Relaxed surfaces of HfSc5Se8 (Immm)

Miller indices refer to the conventional cell with roughly a = 7.7 Å, b = 10.9 Å, c = 7.7 Å. A slab's termination, or an adsorbate's site, needn't be the most stable one. Unless it was free, the lattice is the bulk crystal's, which may come from another functional.

A (101) slab (2 Hf, 10 Sc and 16 Se atoms), relaxed in RPBE with the first 14 atoms held:
28
Lattice="7.7415 0 0 0.1223 7.7405 0 0 0 23.3249" pbc="T T F"
Se 5.8 1.823 10.294
Se 1.917 1.887 10.309
Hf 3.857 3.797 10.294
Sc 7.728 3.797 10.294
Se 5.798 5.707 10.279
Se 1.914 5.771 10.294
Sc 3.919 7.667 10.294
Se 3.883 3.823 13.016
Sc 1.929 1.898 13.052
Sc 5.799 1.898 13.052
Se 7.731 3.868 13.052
Sc 1.99 5.769 13.052
Se 3.99 7.669 13.052
Se 7.838 7.715 13.087
Se 7.64 7.52 7.008
Se 3.869 3.808 7.468
Se 7.698 3.767 7.485
Se 3.888 7.637 7.485
Sc 5.776 1.79 7.706
Sc 1.881 5.747 7.706
Sc 5.814 5.723 7.667
Sc 7.764 3.912 15.643
Sc 4.034 7.701 15.643
Hf 7.86 7.736 15.621
Se 5.851 1.926 15.922
Se 2.018 5.82 15.922
Se 1.904 1.874 15.963
Se 6.056 5.961 16.386

A (101) slab (2 Hf, 10 Sc and 16 Se atoms), relaxed in RPBE with the first 14 atoms held:
28
Lattice="7.7415 0 0 0.1223 7.7405 0 0 0 23.3249" pbc="T T F"
Se 6.056 5.961 5.689
Se 1.904 1.874 6.112
Se 5.851 1.926 6.153
Se 2.018 5.82 6.153
Sc 7.764 3.912 6.432
Sc 4.034 7.701 6.432
Hf 7.86 7.736 6.454
Sc 1.929 1.898 9.023
Sc 5.799 1.898 9.023
Se 7.731 3.868 9.023
Sc 1.99 5.769 9.023
Se 3.99 7.669 9.023
Se 7.838 7.715 8.988
Se 3.883 3.823 9.059
Se 5.81 1.787 11.723
Se 5.768 5.678 11.691
Se 1.879 5.781 11.723
Se 1.884 1.854 11.768
Hf 3.813 3.753 11.772
Sc 7.739 3.769 11.779
Sc 3.891 7.678 11.779
Sc 5.767 1.775 14.314
Sc 1.865 5.738 14.314
Sc 5.804 5.713 14.312
Se 3.858 3.798 14.571
Se 7.679 3.759 14.564
Se 3.879 7.619 14.564
Se 7.626 7.506 15

A (101) slab with H added as an adsorbate (1 H, 2 Hf, 10 Sc and 16 Se atoms), relaxed in RPBE with the first 14 atoms held:
29
Lattice="7.7415 0 0 0.1223 7.7405 0 0 0 23.3249" pbc="T T F"
Se 7.64 7.52 5.758
Se 3.869 3.808 6.218
Se 7.698 3.767 6.235
Se 3.888 7.637 6.235
Sc 5.814 5.723 6.417
Sc 5.776 1.79 6.456
Sc 1.881 5.747 6.456
Se 5.8 1.823 9.044
Hf 3.857 3.797 9.044
Sc 7.728 3.797 9.044
Se 5.798 5.707 9.029
Se 1.914 5.771 9.044
Sc 3.919 7.667 9.044
Se 1.917 1.887 9.059
Se 0.012 0.012 11.805
Sc 1.935 1.906 11.822
Sc 5.793 1.907 11.795
Se 3.895 3.835 11.767
Se 7.713 3.893 11.771
Sc 1.998 5.763 11.796
Se 4.014 7.651 11.771
Sc 7.769 3.892 14.372
Sc 4.011 7.708 14.372
Se 1.945 1.917 14.575
Se 5.818 1.93 14.606
Se 2.02 5.789 14.605
Hf 7.806 7.687 14.61
Se 5.951 5.86 14.977
H 0.26 0.251 16.414

A (101) slab with H added as an adsorbate (1 H, 2 Hf, 10 Sc and 16 Se atoms), relaxed in RPBE with the first 14 atoms held:
29
Lattice="7.7415 0 0 0.1223 7.7405 0 0 0 23.3249" pbc="T T F"
Se 7.64 7.52 5.758
Se 3.869 3.808 6.218
Se 7.698 3.767 6.235
Se 3.888 7.637 6.235
Sc 5.814 5.723 6.417
Sc 5.776 1.79 6.456
Sc 1.881 5.747 6.456
Se 5.8 1.823 9.044
Hf 3.857 3.797 9.044
Sc 7.728 3.797 9.044
Se 5.798 5.707 9.029
Se 1.914 5.771 9.044
Sc 3.919 7.667 9.044
Se 1.917 1.887 9.059
Se 7.837 7.728 11.68
Sc 1.955 1.966 11.788
Sc 5.763 1.976 11.751
Se 3.905 3.861 11.802
Se 7.74 3.882 11.813
Sc 2.018 5.719 11.752
Se 4.001 7.675 11.754
Hf 7.714 0.001 14.234
Sc 4.026 7.716 14.345
Se 1.901 1.832 14.604
Se 5.83 1.908 14.578
Se 2.005 5.866 14.593
Sc 7.729 3.949 14.713
Se 6.002 6.028 15.055
H 0.197 3.67 16.487

A (101) slab with S added as an adsorbate (2 Hf, 1 S, 10 Sc and 16 Se atoms), relaxed in RPBE with the first 14 atoms held:
29
Lattice="7.7415 0 0 0.1223 7.7405 0 0 0 23.3249" pbc="T T F"
Se 7.64 7.52 5.758
Se 3.869 3.808 6.218
Se 7.698 3.767 6.235
Se 3.888 7.637 6.235
Sc 5.814 5.723 6.417
Sc 5.776 1.79 6.456
Sc 1.881 5.747 6.456
Se 5.8 1.823 9.044
Hf 3.857 3.797 9.044
Sc 7.728 3.797 9.044
Se 5.798 5.707 9.029
Se 1.914 5.771 9.044
Sc 3.919 7.667 9.044
Se 1.917 1.887 9.059
Sc 5.805 1.954 11.724
Se 3.887 3.863 11.745
Sc 1.919 1.921 11.803
Sc 1.956 5.767 11.843
Se 4.014 7.64 11.778
Se 7.749 3.882 11.888
Se 7.738 0.027 12.093
Se 2.215 1.953 14.444
Se 5.722 2.003 14.387
Sc 4.123 7.606 14.416
Se 2.001 5.908 14.733
Hf 0.038 0.242 14.923
Sc 0.07 3.602 15.156
Se 6.136 6.049 15.378
S 0.071 1.839 16.836

A (101) slab with S added as an adsorbate (2 Hf, 1 S, 10 Sc and 16 Se atoms), relaxed in RPBE with the first 14 atoms held:
29
Lattice="7.7415 0 0 0.1223 7.7405 0 0 0 23.3249" pbc="T T F"
Se 7.64 7.52 5.758
Se 3.869 3.808 6.218
Se 7.698 3.767 6.235
Se 3.888 7.637 6.235
Sc 5.814 5.723 6.417
Sc 5.776 1.79 6.456
Sc 1.881 5.747 6.456
Se 5.8 1.823 9.044
Hf 3.857 3.797 9.044
Sc 7.728 3.797 9.044
Se 5.798 5.707 9.029
Se 1.914 5.771 9.044
Sc 3.919 7.667 9.044
Se 1.917 1.887 9.059
Se 3.889 3.828 11.734
Sc 1.919 1.889 11.84
Sc 5.844 1.876 11.833
Se 7.726 3.892 11.795
Sc 1.968 5.813 11.833
Se 4.014 7.664 11.795
Se 0.013 0.012 11.87
Sc 7.743 3.946 14.438
Sc 4.067 7.68 14.438
Se 1.995 1.964 14.558
Se 5.826 1.954 14.59
Se 2.046 5.794 14.59
Se 5.958 5.864 14.875
Hf 0.044 0.044 15.055
S 0.249 0.245 17.274

A (101) slab (2 Hf, 10 Sc and 16 Se atoms), relaxed in RPBE with the first 14 atoms held:
28
Lattice="7.7415 0 0 0.1223 7.7405 0 0 0 23.3249" pbc="T T F"
Se 7.64 7.52 5.758
Se 3.869 3.808 6.218
Se 7.698 3.767 6.235
Se 3.888 7.637 6.235
Sc 5.814 5.723 6.417
Sc 5.776 1.79 6.456
Sc 1.881 5.747 6.456
Se 5.8 1.823 9.044
Hf 3.857 3.797 9.044
Sc 7.728 3.797 9.044
Se 5.798 5.707 9.029
Se 1.914 5.771 9.044
Sc 3.919 7.667 9.044
Se 1.917 1.887 9.059
Se 7.727 3.9 11.749
Se 4.023 7.664 11.749
Se 7.856 7.732 11.667
Sc 5.764 1.95 11.767
Sc 1.984 1.953 11.784
Se 3.92 3.858 11.799
Sc 2.04 5.733 11.766
Hf 7.859 7.731 14.216
Sc 7.77 3.922 14.332
Sc 4.046 7.704 14.332
Se 1.897 1.866 14.644
Se 5.871 1.917 14.622
Se 2.013 5.836 14.622
Se 6.062 5.963 15.031
